Relaxed structures from a DFT study of Sc in place of Ti at the head-to-tail 90° domain wall on (101) in tetragonal PbTiO3

They can include metastable forms and reference structures, such as a clean host or a free molecule. Learned potentials proposed many of the starting structures, and made any amorphous part.

The defect with the wall at one place (O156Pb52ScTi51, charge -1), relaxed in r2SCAN+rVV10:
260
Lattice="5.7218 7.7498 0 -5.7218 7.7498 0 2.3966 -0.0001 37.0891" pbc="T T T"
O 1.118 1.937 0.378
O -1.73 5.812 0.433
O 1.118 5.812 0.379
O 3.992 5.812 0.432
O -1.73 9.687 0.433
O 1.118 9.687 0.378
O 3.992 9.687 0.433
O 1.118 13.562 0.378
O -0.28 3.875 1.8
O -0.28 7.75 1.8
O 5.442 7.75 1.8
O -0.28 11.625 1.8
Ti -0.473 1.938 2.058
Ti -0.473 5.812 2.058
Ti -0.473 9.687 2.058
Ti -0.474 13.562 2.058
Pb 2.285 3.875 2.19
Pb -3.437 7.75 2.19
Pb 2.285 7.75 2.19
Pb 2.285 11.625 2.19
O 1.069 1.937 3.233
O -1.794 5.812 3.248
O 1.069 5.812 3.233
O 3.928 5.812 3.248
O -1.794 9.687 3.248
O 1.069 9.688 3.233
O 3.928 9.687 3.248
O 1.069 13.562 3.233
O 2.384 3.875 4.649
O -3.337 7.75 4.649
O 2.384 7.75 4.649
O 2.385 11.625 4.649
Ti -3.583 5.813 4.923
Ti 2.139 5.813 4.922
Ti -3.583 9.687 4.923
Ti 2.139 9.688 4.923
Pb -0.838 3.875 5.04
Pb -0.838 7.75 5.04
Pb 4.884 7.75 5.04
Pb -0.838 11.625 5.04
O 0.826 1.938 6.095
O -2.025 5.813 6.09
O 0.826 5.813 6.094
O 3.697 5.813 6.089
O -2.025 9.688 6.09
O 0.826 9.688 6.095
O 3.697 9.687 6.09
O 0.826 13.563 6.096
O -0.72 3.875 7.511
O -0.72 7.751 7.512
O 5.001 7.75 7.511
O -0.721 11.625 7.511
Ti -0.97 5.813 7.783
Ti 4.751 5.813 7.783
Ti -0.97 9.688 7.784
Ti 4.752 9.688 7.784
Pb 1.776 3.875 7.912
Pb -3.946 7.751 7.913
Pb 1.776 7.752 7.912
Pb 1.776 11.626 7.913
O 0.593 1.938 8.947
O 0.594 5.813 8.945
O 0.593 9.689 8.947
O 0.592 13.563 8.949
O -2.281 5.813 8.956
O 3.438 5.813 8.954
O -2.282 9.687 8.956
O 3.44 9.689 8.956
O 1.891 3.875 10.37
O -3.831 7.751 10.372
O 1.891 7.752 10.37
O 1.892 11.626 10.372
Ti 1.645 1.938 10.649
Ti 1.646 5.814 10.645
Ti 1.645 9.689 10.649
Ti 1.643 13.564 10.649
Pb -1.33 3.876 10.778
Pb -1.33 7.752 10.778
Pb 4.392 7.753 10.778
Pb -1.33 11.625 10.778
O 0.328 1.939 11.816
O -2.517 5.814 11.81
O 0.33 5.814 11.812
O 3.208 5.814 11.803
O -2.518 9.689 11.812
O 0.328 9.689 11.815
O 3.204 9.688 11.812
O 0.33 13.564 11.819
O -1.219 3.876 13.233
O -1.219 7.752 13.233
O 4.503 7.752 13.232
O -1.219 11.626 13.232
Ti -1.466 5.814 13.514
Ti 4.26 5.814 13.512
Ti -1.46 9.688 13.517
Ti 4.262 9.69 13.516
Pb 1.287 3.876 13.641
Pb 1.287 7.752 13.641
Pb -4.439 7.75 13.653
Pb 1.282 11.628 13.653
O 0.097 1.933 14.674
O -2.78 5.814 14.684
O 0.095 5.814 14.659
O 2.933 5.815 14.66
O -2.775 9.686 14.687
O 0.097 9.695 14.674
O 2.947 9.692 14.687
O 0.092 13.564 14.682
O 1.398 3.871 16.083
O -4.332 7.747 16.103
O 1.397 7.758 16.083
O 1.39 11.63 16.103
Ti 1.166 1.942 16.386
Ti 1.154 5.814 16.371
Ti 1.166 9.686 16.386
Ti 1.158 13.564 16.391
Pb 3.898 3.857 16.512
Pb -1.814 7.75 16.519
Pb 3.898 7.771 16.512
Pb 3.907 11.627 16.519
O -0.149 1.973 17.549
O 2.688 5.815 17.482
O -0.15 9.656 17.549
O -3.013 5.814 17.553
O -0.163 5.814 17.551
O -3.007 9.671 17.553
O 2.715 9.706 17.553
O -0.158 13.564 17.568
O -1.674 7.741 18.964
O 4.082 7.844 18.954
O -1.641 11.534 18.954
O 4.047 11.636 18.965
Sc 3.859 5.814 19.22
Ti -1.889 5.814 19.254
Ti -1.886 9.676 19.272
Ti 3.835 9.701 19.272
Pb 0.855 3.894 19.381
Pb 0.857 7.73 19.382
Pb 6.574 7.763 19.374
Pb 0.851 11.613 19.374
O -0.374 5.814 20.411
O -0.334 9.67 20.419
O 5.389 9.709 20.419
O 2.503 1.952 20.468
O 5.505 5.814 20.471
O 2.503 9.674 20.468
O 2.535 13.564 20.469
O 2.376 5.818 20.559
O 6.766 7.764 21.844
O 1.046 11.614 21.844
O 0.991 3.869 21.859
O 0.986 7.76 21.86
Ti 1.107 5.812 22.04
Ti 1.011 1.937 22.096
Ti 1.012 9.688 22.096
Ti 0.974 13.562 22.069
Pb 3.842 3.832 22.207
Pb -1.859 7.68 22.197
Pb 3.842 7.788 22.206
Pb 3.86 11.693 22.197
O 2.457 13.564 23.248
O 2.44 1.972 23.262
O -0.466 5.813 23.267
O 2.431 5.815 23.308
O 5.296 5.813 23.291
O -0.436 9.716 23.283
O 2.44 9.655 23.262
O 5.286 9.663 23.283
O 3.897 3.881 24.667
O 3.898 7.746 24.667
O -1.823 7.76 24.668
O 3.897 11.617 24.668
Ti -1.57 5.813 24.881
Ti 4.123 5.813 24.921
Ti -1.595 9.687 24.919
Ti 4.127 9.688 24.919
Pb 1.372 3.879 25.019
Pb 1.372 7.745 25.018
Pb 7.108 7.731 25.017
Pb 1.385 11.643 25.018
O 2.572 1.943 26.1
O -0.28 5.813 26.104
O 2.579 5.813 26.113
O 5.437 5.813 26.115
O -0.289 9.687 26.115
O 2.572 9.683 26.1
O 5.433 9.689 26.115
O 2.567 13.563 26.09
O 1.254 3.876 27.523
O 1.254 7.749 27.523
O 6.979 7.751 27.518
O 1.257 11.624 27.518
Ti 1.518 1.938 27.766
Ti 1.519 5.813 27.771
Ti 1.518 9.687 27.765
Ti 1.523 13.563 27.759
Pb 4.503 3.876 27.877
Pb -1.221 7.746 27.872
Pb 4.503 7.749 27.877
Pb 4.5 11.629 27.872
O -0.055 5.813 28.946
O 5.67 5.813 28.946
O -0.053 9.689 28.947
O 5.669 9.687 28.947
O 2.818 1.937 28.958
O 2.818 5.813 28.965
O 2.818 9.688 28.958
O 2.822 13.563 28.954
O 4.367 3.875 30.374
O -1.355 7.75 30.372
O 4.367 7.75 30.374
O 4.367 11.625 30.372
Ti -1.092 5.812 30.623
Ti 4.632 5.812 30.621
Ti -1.091 9.687 30.622
Ti 4.631 9.688 30.622
Pb 1.894 3.875 30.732
Pb 1.894 7.75 30.732
Pb 7.615 7.75 30.73
Pb 1.893 11.625 30.73
O 3.058 1.937 31.798
O 0.214 5.812 31.807
O 3.059 5.812 31.8
O 5.937 5.812 31.808
O 0.215 9.687 31.808
O 3.058 9.688 31.798
O 5.936 9.688 31.808
O 3.057 13.562 31.797
O 1.759 3.875 33.225
O 1.759 7.75 33.225
O 7.48 7.75 33.224
O 1.759 11.625 33.224
Ti 2.006 1.937 33.478
Ti 2.007 5.812 33.478
Ti 2.006 9.687 33.478
Ti 2.005 13.562 33.478
Pb 4.995 3.875 33.584
Pb -0.727 7.749 33.585
Pb 4.995 7.75 33.584
Pb 4.995 11.625 33.585
O 0.442 5.812 34.647
O 6.163 5.812 34.646
O 0.441 9.687 34.647
O 6.163 9.687 34.647
O 3.321 1.937 34.664
O 3.322 5.812 34.665
O 3.321 9.688 34.664
O 3.321 13.562 34.663
O 4.848 3.875 36.056
O -0.874 7.75 36.056
O 4.848 7.75 36.056
O 4.848 11.625 36.056
Ti -0.698 5.812 36.33
Ti 5.023 5.812 36.33
Ti -0.698 9.687 36.33
Ti 5.023 9.687 36.33
Pb 2.279 3.875 36.415
Pb 2.279 7.75 36.415
Pb 8 7.749 36.415
Pb 2.278 11.625 36.414

The defect with the wall at one place (O156Pb52ScTi51, charge -1), relaxed in r2SCAN+rVV10:
260
Lattice="5.7218 7.7498 0 -5.7218 7.7498 0 2.1353 -0.0001 37.0891" pbc="T T T"
O 1.113 1.938 0.375
O -1.736 5.813 0.431
O 1.113 5.813 0.375
O 3.986 5.813 0.431
O -1.736 9.688 0.431
O 1.113 9.688 0.375
O 3.986 9.687 0.431
O 1.113 13.562 0.375
O -0.285 3.875 1.799
O -0.285 7.75 1.799
O 5.437 7.75 1.798
O -0.285 11.625 1.798
Ti -0.48 1.938 2.055
Ti -0.48 5.813 2.055
Ti -0.48 9.688 2.055
Ti -0.48 13.562 2.055
Pb 2.277 3.876 2.187
Pb -3.445 7.75 2.186
Pb 2.277 7.75 2.186
Pb 2.278 11.625 2.186
O 1.063 1.938 3.231
O -1.799 5.813 3.247
O 1.063 5.813 3.231
O 3.923 5.813 3.247
O -1.799 9.688 3.247
O 1.063 9.688 3.231
O 3.923 9.688 3.247
O 1.063 13.562 3.231
O 2.379 3.875 4.649
O -3.343 7.75 4.649
O 2.379 7.75 4.649
O 2.379 11.625 4.649
Ti -3.59 5.813 4.921
Ti 2.132 5.813 4.921
Ti -3.59 9.688 4.921
Ti 2.132 9.688 4.921
Pb -0.845 3.875 5.037
Pb -0.845 7.751 5.037
Pb 4.876 7.75 5.037
Pb -0.845 11.625 5.037
O 0.821 1.938 6.095
O -2.031 5.813 6.09
O 0.82 5.813 6.094
O 3.691 5.813 6.089
O -2.031 9.688 6.09
O 0.821 9.688 6.094
O 3.691 9.687 6.09
O 0.821 13.563 6.095
O -0.727 3.875 7.513
O -0.727 7.75 7.513
O 4.995 7.75 7.513
O -0.727 11.625 7.513
Ti -0.978 1.938 7.783
Ti -0.978 5.813 7.783
Ti -0.978 9.688 7.783
Ti -0.979 13.563 7.783
Pb 1.768 3.874 7.911
Pb -3.954 7.75 7.911
Pb 1.768 7.751 7.911
Pb 1.768 11.625 7.911
O 0.585 1.937 8.948
O 0.586 5.812 8.946
O 0.586 9.688 8.948
O 0.585 13.563 8.949
O -2.289 5.813 8.956
O 3.431 5.813 8.954
O -2.289 9.687 8.957
O 3.433 9.688 8.957
O 1.883 3.874 10.373
O -3.838 7.75 10.374
O 1.882 7.751 10.373
O 1.883 11.626 10.374
Ti 1.635 1.937 10.649
Ti 1.636 5.813 10.646
Ti 1.635 9.688 10.649
Ti 1.634 13.563 10.649
Pb -1.339 3.874 10.777
Pb -1.339 7.751 10.776
Pb 4.383 7.751 10.778
Pb -1.339 11.625 10.777
O 0.32 1.937 11.817
O -2.526 5.813 11.809
O 0.321 5.812 11.813
O 3.199 5.813 11.804
O -2.527 9.688 11.811
O 0.32 9.689 11.817
O 3.195 9.687 11.812
O 0.321 13.563 11.82
O -1.228 3.874 13.234
O -1.228 7.752 13.234
O 4.493 7.751 13.233
O -1.23 11.625 13.233
Ti -1.477 5.813 13.511
Ti 4.248 5.813 13.511
Ti -1.472 9.688 13.516
Ti 4.25 9.689 13.516
Pb 1.276 3.874 13.64
Pb 1.276 7.753 13.64
Pb -4.45 7.749 13.653
Pb 1.272 11.628 13.653
O 0.085 1.931 14.675
O -2.789 5.813 14.682
O 0.084 5.813 14.658
O 2.921 5.814 14.659
O -2.787 9.684 14.685
O 0.085 9.696 14.674
O 2.935 9.692 14.685
O 0.079 13.563 14.684
O 1.382 3.868 16.084
O -4.345 7.745 16.103
O 1.381 7.759 16.084
O 1.377 11.631 16.103
Ti 1.147 1.941 16.385
Ti 1.134 5.813 16.368
Ti 1.147 9.687 16.384
Ti 1.137 13.564 16.392
Pb -1.829 3.88 16.514
Pb -1.828 7.748 16.514
Pb 3.882 7.765 16.514
Pb -1.84 11.612 16.514
O 2.67 5.814 17.475
O -3.02 9.666 17.548
O 2.701 9.711 17.548
O -0.163 1.967 17.551
O -3.028 5.813 17.551
O -0.178 5.814 17.55
O -0.164 9.661 17.55
O -0.175 13.565 17.569
O -1.689 3.89 18.965
O -1.69 7.737 18.965
O 4.052 7.844 18.96
O -1.67 11.534 18.959
Ti -1.932 5.814 19.246
Sc 3.791 5.813 19.237
Ti -1.926 9.672 19.258
Ti 3.795 9.705 19.257
Pb 0.821 3.903 19.391
Pb 0.824 7.721 19.392
Pb 6.524 7.762 19.38
Pb 0.801 11.614 19.38
O 2.476 1.938 20.445
O -0.4 5.814 20.425
O -0.362 9.669 20.434
O 2.476 9.688 20.445
O 5.36 9.711 20.434
O 2.496 13.565 20.448
O 5.447 5.814 20.478
O 2.329 5.82 20.57
O 0.949 3.864 21.865
O 0.944 7.765 21.869
O 6.705 7.759 21.856
O 0.984 11.62 21.855
Ti 0.78 1.928 22.119
Ti 0.849 5.813 22.072
Ti 0.779 9.699 22.119
Ti 0.769 13.563 22.106
Pb 3.495 3.871 22.177
Pb -2.185 7.721 22.187
Pb 3.494 7.749 22.173
Pb 3.536 11.653 22.187
O 2.303 1.956 23.256
O -0.576 5.813 23.298
O 2.287 5.815 23.303
O 5.15 5.814 23.323
O -0.574 9.707 23.319
O 2.302 9.674 23.257
O 5.149 9.675 23.319
O 2.327 13.564 23.251
O 3.688 3.881 24.679
O 3.689 7.747 24.679
O -2.027 7.757 24.672
O 3.694 11.621 24.673
Ti -1.823 5.813 24.878
Ti 3.872 5.813 24.919
Ti -1.851 9.695 24.915
Ti 3.87 9.68 24.914
Pb 1.099 3.882 25.028
Pb 1.1 7.742 25.026
Pb 6.841 7.738 25.035
Pb 1.119 11.636 25.035
O 2.332 1.938 26.101
O -0.516 5.813 26.105
O 2.339 5.814 26.113
O 5.199 5.814 26.122
O -0.53 9.69 26.119
O 2.332 9.689 26.1
O 5.192 9.687 26.118
O 2.336 13.564 26.094
O 1.006 3.876 27.515
O 1.006 7.75 27.515
O 6.73 7.751 27.513
O 1.009 11.626 27.513
Ti 1.26 1.94 27.764
Ti 1.262 5.813 27.767
Ti 1.26 9.686 27.763
Ti 1.267 13.563 27.756
Pb 4.245 3.877 27.866
Pb -1.481 7.747 27.86
Pb 4.245 7.749 27.865
Pb 4.241 11.627 27.86
O -0.307 5.813 28.943
O 5.419 5.813 28.946
O -0.305 9.689 28.945
O 5.416 9.687 28.945
O 2.564 1.938 28.954
O 2.563 5.813 28.961
O 2.563 9.688 28.954
O 2.567 13.563 28.952
O 4.109 3.875 30.37
O -1.614 7.75 30.367
O 4.108 7.751 30.37
O 4.107 11.625 30.367
Ti -1.352 5.812 30.615
Ti 4.373 5.813 30.615
Ti -1.351 9.687 30.616
Ti 4.371 9.688 30.616
Pb 1.635 3.876 30.728
Pb 1.635 7.75 30.728
Pb 7.356 7.75 30.726
Pb 1.634 11.625 30.725
O 2.797 1.937 31.795
O -0.048 5.812 31.804
O 2.797 5.813 31.796
O 5.675 5.813 31.805
O -0.048 9.687 31.805
O 2.796 9.688 31.794
O 5.674 9.688 31.805
O 2.796 13.563 31.793
O 1.495 3.875 33.221
O 7.217 7.75 33.22
O 1.495 7.75 33.221
O 1.494 11.625 33.22
Ti 1.743 1.937 33.473
Ti 1.743 5.813 33.473
Ti 1.742 9.688 33.473
Ti 1.742 13.562 33.472
Pb 4.732 3.875 33.578
Pb -0.99 7.75 33.578
Pb 4.732 7.75 33.578
Pb 4.732 11.625 33.579
O 0.177 5.813 34.643
O 5.899 5.813 34.643
O 0.176 9.688 34.643
O 5.899 9.687 34.643
O 3.056 1.937 34.661
O 3.056 5.813 34.662
O 3.056 9.688 34.661
O 3.055 13.562 34.66
O 4.581 3.875 36.053
O -1.141 7.75 36.053
O 4.581 7.75 36.053
O 4.581 11.625 36.053
Ti -0.963 5.812 36.326
Ti 4.758 5.813 36.326
Ti -0.964 9.687 36.326
Ti 4.758 9.687 36.326
Pb 2.015 3.875 36.409
Pb 7.737 7.75 36.41
Pb 2.015 7.75 36.409
Pb 2.015 11.626 36.409

The defect with the wall at one place (O156Pb52ScTi51, charge -1), relaxed in r2SCAN+rVV10:
260
Lattice="5.7218 7.7498 0 -5.7218 7.7498 0 2.6089 -0.0001 37.0891" pbc="T T T"
O 1.314 1.938 0.38
O -1.535 5.813 0.436
O 1.314 5.813 0.381
O 4.187 5.813 0.435
O -1.535 9.688 0.436
O 1.313 9.688 0.38
O 4.187 9.688 0.436
O 1.313 13.563 0.38
O -0.084 3.876 1.802
O -0.084 7.751 1.802
O 5.638 7.75 1.802
O -0.084 11.626 1.802
Ti -0.276 1.938 2.058
Ti -0.276 5.813 2.058
Ti -0.276 9.688 2.058
Ti -0.276 13.563 2.058
Pb 2.483 3.876 2.189
Pb -3.239 7.75 2.189
Pb 2.483 7.751 2.189
Pb 2.483 11.626 2.189
O 1.266 1.938 3.234
O -1.596 5.813 3.25
O 1.266 5.813 3.234
O 4.125 5.813 3.249
O -1.596 9.688 3.249
O 1.266 9.688 3.234
O 4.125 9.688 3.249
O 1.266 13.563 3.234
O 2.583 3.875 4.65
O -3.139 7.75 4.65
O 2.583 7.751 4.65
O 2.583 11.626 4.65
Ti -3.385 5.813 4.922
Ti 2.337 5.813 4.922
Ti -3.385 9.688 4.922
Ti 2.337 9.688 4.922
Pb -0.641 3.876 5.038
Pb -0.641 7.751 5.038
Pb 5.081 7.751 5.038
Pb -0.641 11.625 5.038
O 1.025 1.938 6.096
O -1.826 5.813 6.09
O 1.025 5.813 6.095
O 3.896 5.813 6.089
O -1.826 9.688 6.09
O 1.025 9.688 6.096
O 3.895 9.688 6.09
O 1.025 13.563 6.096
O -0.522 3.875 7.512
O -0.522 7.751 7.512
O 5.199 7.75 7.512
O -0.523 11.625 7.512
Ti -0.774 1.938 7.783
Ti -0.774 5.813 7.782
Ti -0.774 9.688 7.782
Ti -0.775 13.563 7.782
Pb 1.971 3.875 7.91
Pb -3.751 7.75 7.911
Pb 1.971 7.751 7.91
Pb 1.97 11.626 7.911
O 0.79 1.938 8.947
O 0.79 5.813 8.945
O 0.79 9.689 8.947
O 0.789 13.563 8.948
O -2.084 5.813 8.956
O 3.635 5.813 8.954
O -2.085 9.687 8.956
O 3.637 9.689 8.956
O 2.086 3.875 10.371
O -3.636 7.75 10.373
O 2.086 7.751 10.371
O 2.086 11.626 10.373
Ti 1.837 1.938 10.648
Ti 1.838 5.813 10.645
Ti 1.837 9.688 10.648
Ti 1.836 13.563 10.649
Pb -1.139 3.876 10.776
Pb -1.139 7.75 10.776
Pb 4.583 7.751 10.776
Pb -1.139 11.625 10.776
O 0.521 1.938 11.816
O -2.324 5.813 11.809
O 0.524 5.813 11.813
O 3.401 5.813 11.803
O -2.325 9.688 11.81
O 0.521 9.688 11.816
O 3.397 9.688 11.81
O 0.523 13.563 11.819
O -1.03 3.876 13.233
O -1.03 7.75 13.233
O 4.693 7.751 13.232
O -1.029 11.624 13.232
Ti -1.278 5.813 13.515
Ti 4.45 5.813 13.512
Ti -1.27 9.686 13.515
Ti 4.451 9.69 13.515
Pb 1.473 3.876 13.639
Pb -4.253 7.751 13.649
Pb 1.473 7.75 13.639
Pb 1.469 11.625 13.649
O 0.284 1.934 14.675
O -2.596 5.813 14.682
O 0.282 5.813 14.664
O 3.121 5.813 14.66
O -2.588 9.687 14.683
O 0.284 9.692 14.675
O 3.134 9.689 14.683
O 0.282 13.563 14.679
O 1.589 3.871 16.084
O -4.143 7.749 16.1
O 1.589 7.755 16.084
O 1.578 11.627 16.1
Ti 1.363 1.941 16.388
Ti 1.354 5.813 16.372
Ti 1.363 9.685 16.388
Ti 1.366 13.563 16.383
Pb -1.616 3.874 16.511
Pb -1.616 7.752 16.511
Pb 4.094 7.777 16.498
Pb -1.628 11.599 16.498
O -2.816 5.813 17.543
O 2.887 5.813 17.482
O -2.813 9.671 17.541
O 2.909 9.705 17.541
O 0.043 1.977 17.555
O 0.037 5.813 17.562
O 0.043 9.649 17.555
O 0.051 13.563 17.569
O -1.471 3.891 18.946
O -1.471 7.735 18.946
O 4.293 7.85 18.937
O -1.429 11.526 18.937
Ti -1.627 5.813 19.243
Sc 4.145 5.813 19.191
Ti -1.618 9.674 19.264
Ti 4.104 9.702 19.264
Pb 1.145 3.9 19.367
Pb 1.145 7.726 19.367
Pb 6.849 7.751 19.361
Pb 1.127 11.625 19.36
O -0.147 5.813 20.396
O -0.121 9.655 20.401
O 5.601 9.721 20.401
O 2.724 1.947 20.46
O 2.625 5.813 20.513
O 2.723 9.679 20.46
O 0.021 13.563 20.471
O 2.756 13.563 20.459
O 7.013 7.769 21.843
O 1.291 11.607 21.843
O 1.252 3.872 21.857
O 1.252 7.754 21.857
Ti 1.45 13.563 22.047
Ti 1.484 1.949 22.081
Ti 1.533 5.813 22.052
Ti 1.484 9.677 22.081
Pb -1.278 3.909 22.197
Pb -1.278 7.717 22.197
Pb 4.458 7.752 22.202
Pb -1.264 11.623 22.202
O 2.793 1.96 23.286
O -0.1 5.813 23.26
O 2.804 5.813 23.31
O 5.658 5.813 23.272
O -0.075 9.701 23.262
O 2.793 9.666 23.286
O 5.646 9.675 23.262
O 2.788 13.563 23.27
O 4.325 3.879 24.678
O 4.325 7.747 24.678
O -1.405 7.756 24.68
O 4.317 11.62 24.68
Ti -1.139 5.813 24.909
Ti 4.573 5.813 24.931
Ti -1.144 9.688 24.925
Ti 4.578 9.688 24.925
Pb 1.837 3.88 25.024
Pb -3.881 7.737 25.015
Pb 1.837 7.746 25.024
Pb 1.841 11.639 25.015
O 3.009 1.944 26.109
O 0.156 5.813 26.114
O 3.013 5.813 26.12
O 5.879 5.813 26.122
O 0.155 9.685 26.119
O 3.009 9.681 26.109
O 5.877 9.691 26.119
O 3 13.563 26.102
O 1.69 3.877 27.535
O 1.69 7.749 27.535
O 7.413 7.751 27.529
O 1.692 11.624 27.529
Ti 1.956 1.938 27.769
Ti 1.956 5.813 27.778
Ti 1.956 9.688 27.769
Ti 1.955 13.563 27.768
Pb -0.783 3.877 27.881
Pb -0.783 7.749 27.881
Pb 4.94 7.752 27.884
Pb -0.782 11.624 27.884
O 3.252 1.938 28.967
O 0.377 5.813 28.955
O 3.252 5.813 28.974
O 6.1 5.813 28.954
O 0.378 9.688 28.953
O 3.252 9.688 28.967
O 6.1 9.688 28.953
O 3.253 13.563 28.964
O 4.794 3.875 30.38
O -0.929 7.75 30.379
O 4.794 7.751 30.38
O 4.793 11.626 30.379
Ti -0.668 5.813 30.627
Ti 5.055 5.813 30.625
Ti -0.667 9.687 30.625
Ti 5.055 9.689 30.625
Pb 2.317 3.875 30.735
Pb -3.405 7.75 30.733
Pb 2.317 7.751 30.735
Pb 2.317 11.625 30.733
O 3.481 1.938 31.804
O 0.637 5.813 31.814
O 3.481 5.813 31.806
O 6.359 5.813 31.813
O 0.638 9.688 31.813
O 3.481 9.688 31.804
O 6.36 9.688 31.813
O 3.48 13.563 31.803
O 2.175 3.875 33.229
O 2.175 7.751 33.229
O 7.896 7.75 33.228
O 2.175 11.626 33.228
Ti 2.421 1.938 33.48
Ti 2.421 5.813 33.48
Ti 2.421 9.688 33.48
Ti 2.42 13.563 33.48
Pb -0.312 3.875 33.586
Pb -0.312 7.75 33.586
Pb 5.409 7.75 33.586
Pb -0.312 11.625 33.586
O 6.576 5.813 34.65
O 3.734 1.938 34.668
O 0.855 5.813 34.651
O 3.734 5.813 34.669
O 0.855 9.688 34.65
O 3.734 9.688 34.668
O 6.576 9.688 34.65
O 3.734 13.563 34.668
O 5.256 3.876 36.059
O -0.465 7.75 36.059
O 5.256 7.75 36.059
O 5.256 11.625 36.059
Ti -0.289 5.813 36.331
Ti 5.432 5.813 36.331
Ti -0.29 9.688 36.331
Ti 5.432 9.688 36.331
Pb 2.688 3.875 36.414
Pb -3.034 7.75 36.414
Pb 2.688 7.751 36.414
Pb 2.688 11.625 36.414
